Tetragonal Zr2Ti2Mn3Rh from first principles

This crystal was built from Ti4Mn3Rh (P4/mmm; itself a constructed crystal) by making a 2 + 2 superlattice of Ti and Zr (001) planes.

Method
The geometry is from r2SCAN (VASP, 500 eV cutoff) under symmetry constraints. Single-point runs followed with LDA (GPAW). Values from PBEsol (VASP) and the machine-learned potential PET-OMat-S follow a separate relaxation.

Computing times, on virtual CPUs of a shared Intel Xeon server
Method | k-points | One run
r2SCAN (VASP) | 12×12×3 | not given
PBEsol (VASP) | 12×12×3 | not given
LDA (GPAW) | 12×12×3 | 8.8 min on 6 CPUs
LAK (VASP) | 12×12×3 | not given
PET-OMat-S | n/a | under 1 s on 1 CPU
PBEsol+DMFT (w2dynamics) | 12×12×4 | not given
One run is the wall time to compute the 8-atom cell from scratch, at fixed geometry with those k-points, plus any analysis of its bands, orbitals and charges, which differs between methods. DMFT's k-points and times are for primitive cells, which can have fewer atoms, and one run covers its bands and all the iterations of its loop.

r2SCAN tends to overstate a metal's moments. The formation energy's elemental references include antiferromagnetic fcc Mn. The density of states is a broadened average over interpolated bands, and can be 20% or more from the value at the Fermi level itself. The spins were started parallel, and another order may lie lower. A review of the runs doubts the spin moment per atom from LDA (GPAW), as the result may owe much to the strain of another method's geometry.

Structure
The crystal is tetragonal (P4mm). Its primitive cell in extended XYZ format, in Å:
8
Lattice="3.122 0 0 0 3.122 0 0 0 13.5695" pbc="T T T"
Zr 0 0 1.517
Zr 0 0 5.329
Ti 0 0 11.632
Ti 0 0 8.66
Mn 1.561 1.561 13.145
Mn 1.561 1.561 3.47
Mn 1.561 1.561 10.166
Rh 1.561 1.561 7.145

Properties
Formation energy (eV/atom): PBEsol gives −0.338, PET-OMat-S gives −0.345
Spin moment per atom (μB): PBEsol gives 0.15, LDA gives 0.44
Volume per atom (Å³): PBEsol gives 14.55, PET-OMat-S gives 15.15
Bulk modulus (GPa): PET-OMat-S gives 148
Density of states within 0.4 eV of E_F (states/eV per atom): PBEsol gives 0.87, LDA gives 1.13

r2SCAN-L in the program VASP has no result, as it failed a test of convergence. OFR2 in the program VASP has no result, as it failed a test of convergence. Dynamical mean-field theory (PBEsol+DMFT in w2dynamics; U = 6 eV and J = 0.76 eV on Mn d; U = 4.5 eV and J = 0.67 eV on Rh d; U = 3.7 eV and J = 0.57 eV on Ti d) describes the paramagnet at 600 K. Such results depend on U and J. The paramagnet is a bad metal, in which d electrons of Mn scatter too strongly to form quasiparticles, so it has no mass enhancement. It has unscreened d moments of up to 2.8 μB.

Stability
At 0 K, PET-OMat-S finds no imaginary vibration in a supercell of 32 atoms.